Relaxed surfaces of SnPd3 (Pm-3m)

Miller indices refer to the conventional cell with roughly a = 4.0 Å. A slab's termination, or an adsorbate's site, needn't be the most stable one. Unless it was free, the lattice is the bulk crystal's, which may come from another functional.

A (211) slab (42 Pd and 14 Sn atoms), relaxed in r2SCAN:
56
Lattice="5.6591 0 0 0 13.8619 0 0 0 25.7155" pbc="T T F"
Pd 1.4 0.117 7.356
Pd 4.259 0.117 7.356
Sn 0 2.344 7.995
Pd 2.83 2.407 8.006
Pd 2.83 9.164 8.126
Sn 0 9.393 8.069
Pd 1.394 4.631 8.825
Pd 4.265 4.631 8.825
Pd 1.426 11.55 8.765
Pd 4.233 11.55 8.765
Pd 0 7.035 9.449
Sn 2.83 6.848 9.531
Sn 2.83 13.855 9.624
Pd 0 13.786 9.686
Pd 1.411 2.282 10.412
Pd 4.248 2.282 10.412
Pd 1.416 9.258 10.449
Pd 4.243 9.258 10.449
Sn 0 4.627 11.2
Pd 2.83 4.589 11.217
Sn 0 11.538 11.231
Pd 2.83 11.554 11.268
Pd 1.408 6.92 11.969
Pd 4.251 6.92 11.969
Pd 1.415 13.851 12.083
Pd 4.244 13.851 12.083
Pd 0 2.31 12.858
Sn 2.83 2.31 12.858
Pd 0 9.241 12.858
Sn 2.83 9.241 12.858
Pd 1.415 4.631 13.632
Pd 4.244 4.631 13.632
Pd 1.408 11.563 13.746
Pd 4.251 11.563 13.746
Pd 2.83 6.929 14.448
Pd 2.83 0.032 14.498
Sn 0 6.945 14.484
Sn 0 13.856 14.515
Pd 1.411 2.338 15.304
Pd 4.248 2.338 15.304
Pd 1.416 9.224 15.267
Pd 4.243 9.224 15.267
Pd 0 4.697 16.03
Sn 2.83 4.628 16.092
Sn 2.83 11.635 16.184
Pd 0 11.447 16.266
Pd 1.394 13.851 16.89
Pd 4.265 13.851 16.89
Pd 1.426 6.933 16.951
Pd 4.233 6.933 16.951
Sn 0 9.09 17.647
Pd 2.83 9.319 17.59
Pd 2.83 2.214 17.709
Sn 0 2.277 17.72
Pd 1.4 4.503 18.36
Pd 4.259 4.503 18.36

A (110) slab (36 Pd and 12 Sn atoms), relaxed in r2SCAN:
48
Lattice="5.6591 0 0 0 8.0032 0 0 0 31.2573" pbc="T T F"
Pd 2.83 0 7.246
Sn 0 0 7.339
Pd 1.413 1.967 8.607
Pd 4.246 1.967 8.607
Pd 1.413 6.036 8.607
Pd 4.246 6.036 8.607
Pd 0 4.002 9.884
Sn 2.83 4.002 9.877
Sn 2.83 0 9.992
Pd 0 0 10.095
Pd 1.414 2.043 11.388
Pd 4.245 2.043 11.388
Pd 1.414 5.96 11.388
Pd 4.245 5.96 11.388
Pd 2.83 0 12.762
Sn 0 4.002 12.779
Pd 2.83 4.002 12.811
Sn 0 0 12.858
Pd 1.417 1.997 14.213
Pd 4.243 1.997 14.213
Pd 1.417 6.006 14.213
Pd 4.243 6.006 14.213
Sn 2.83 0 15.615
Pd 0 4.002 15.596
Sn 2.83 4.002 15.642
Pd 0 0 15.661
Pd 1.417 2.004 17.044
Pd 4.243 2.004 17.044
Pd 1.417 5.999 17.044
Pd 4.243 5.999 17.044
Pd 2.83 0 18.446
Sn 0 4.002 18.4
Sn 0 0 18.478
Pd 2.83 4.002 18.495
Pd 1.414 1.959 19.869
Pd 4.245 1.959 19.869
Pd 1.414 6.044 19.869
Pd 4.245 6.044 19.869
Pd 0 4.002 21.162
Sn 2.83 4.002 21.265
Pd 0 0 21.374
Sn 2.83 0 21.38
Pd 1.413 2.034 22.65
Pd 4.246 2.034 22.65
Pd 1.413 5.969 22.65
Pd 4.246 5.969 22.65
Sn 0 4.002 23.918
Pd 2.83 4.002 24.011
